Relaxed crystal structures

ZrSeS2 (Pm), relaxed in r2SCAN+rVV10:
{"group": "Pm", "cell": {"a": 5.225, "b": 3.672, "c": 9.177, "beta": 97.46}, "sites": [["Zr", "1a", 0.284, 0, 0.65], ["Zr", "1b", 0.7168, 0.5, 0.3492], ["S", "1a", 0.7627, 0, 0.5523], ["S", "1b", 0.2376, 0.5, 0.4472], ["Se", "1a", 0.4445, 0, 0.1704], ["Se", "1a", 0.8892, 0, 0.159], ["S", "1b", 0.5232, 0.5, 0.8202], ["S", "1b", 0.1276, 0.5, 0.823]]}

Zr2Se5S (Pm), relaxed in r2SCAN+rVV10:
{"group": "Pm", "cell": {"a": 5.372, "b": 3.735, "c": 9.428, "beta": 97.58}, "sites": [["Zr", "1a", 0.284, 0, 0.652], ["Zr", "1b", 0.7152, 0.5, 0.349], ["Se", "1a", 0.7631, 0, 0.5576], ["S", "1b", 0.2377, 0.5, 0.4531], ["Se", "1a", 0.4512, 0, 0.1781], ["Se", "1a", 0.8862, 0, 0.1698], ["Se", "1b", 0.5459, 0.5, 0.8275], ["Se", "1b", 0.1116, 0.5, 0.8327]]}

Zr4Se9S3 (Pm), relaxed in r2SCAN+rVV10:
{"group": "Pm", "cell": {"a": 5.331, "b": 7.445, "c": 9.394, "beta": 97.61}, "sites": [["Zr", "1a", 0.284, 0, 0.653], ["Zr", "1b", 0.2812, 0.5, 0.6439], ["Zr", "2c", 0.7148, 0.253, 0.3505], ["Se", "1a", 0.7627, 0, 0.5577], ["S", "1b", 0.7608, 0.5, 0.5483], ["S", "2c", 0.2365, 0.2487, 0.4506], ["Se", "1a", 0.4498, 0, 0.1781], ["Se", "1b", 0.4482, 0.5, 0.1758], ["Se", "1a", 0.887, 0, 0.1703], ["Se", "1b", 0.8861, 0.5, 0.1676], ["Se", "2c", 0.5473, 0.2532, 0.8244], ["Se", "2c", 0.11, 0.2529, 0.8306]]}

Zr2Se5S (P-1), relaxed in r2SCAN+rVV10:
{"group": "P-1", "cell": {"a": 5.368, "b": 7.473, "c": 9.429, "alpha": 89.99, "beta": 97.61, "gamma": 90}, "sites": [["Zr", "2i", 0.2858, 0.8724, 0.6558], ["Zr", "2i", 0.2831, 0.3784, 0.6472], ["Se", "2i", 0.7637, 0.8766, 0.5569], ["S", "2i", 0.7617, 0.3738, 0.5473], ["Se", "2i", 0.4532, 0.8717, 0.1764], ["Se", "2i", 0.4517, 0.3779, 0.1741], ["Se", "2i", 0.8878, 0.8721, 0.17], ["Se", "2i", 0.8871, 0.3777, 0.1674]]}
